Relaxed surfaces of Ru2Ca3O7 (Cmc21)

Miller indices refer to the conventional cell with roughly a = 19.4 Å, b = 5.4 Å, c = 5.5 Å. A slab's termination, or an adsorbate's site, needn't be the most stable one. Unless it was free, the lattice is the bulk crystal's, which may come from another functional.

A (100) slab (12 Ca, 28 O and 8 Ru atoms, net moment 16 μB), relaxed in r2SCAN+rVV10:
48
Lattice="5.3521 0 0 0 5.532 0 0 0 32.4504" pbc="T T F"
O 1.722 0.141 7.52
O 3.63 2.907 7.52
Ca 1.421 2.424 7.755
Ca 3.931 5.19 7.755
O 5.06 1.109 9.067
O 0.292 3.875 9.067
Ru 4.029 2.762 9.431
Ru 1.323 5.528 9.431
O 2.365 1.685 9.792
O 2.987 4.451 9.792
Ca 3.933 0.335 11.377
O 4.488 2.645 11.351
Ca 1.42 3.101 11.377
O 0.864 5.411 11.351
O 2.4 1.653 12.933
O 2.952 4.419 12.933
Ru 1.326 0.004 13.283
Ru 4.026 2.77 13.283
O 5.08 1.131 13.621
O 0.272 3.897 13.621
Ca 1.373 2.461 15.034
Ca 3.979 5.227 15.034
O 1.71 0.118 15.232
O 3.642 2.884 15.232
O 4.386 0.118 17.218
O 0.966 2.884 17.218
Ca 4.049 2.461 17.417
Ca 1.303 5.227 17.417
O 2.404 1.131 18.83
O 2.948 3.897 18.83
Ru 4.003 0.004 19.168
Ru 1.35 2.77 19.168
O 5.076 1.653 19.518
O 0.276 4.419 19.518
Ca 1.257 0.335 21.073
O 1.812 2.645 21.099
Ca 4.096 3.101 21.073
O 3.54 5.411 21.099
O 5.041 1.685 22.658
O 0.311 4.451 22.658
Ru 1.353 2.762 23.019
Ru 3.999 5.528 23.019
O 2.384 1.109 23.383
O 2.968 3.875 23.383
Ca 4.097 2.424 24.695
Ca 1.255 5.19 24.695
O 4.398 0.141 24.93
O 0.954 2.907 24.93
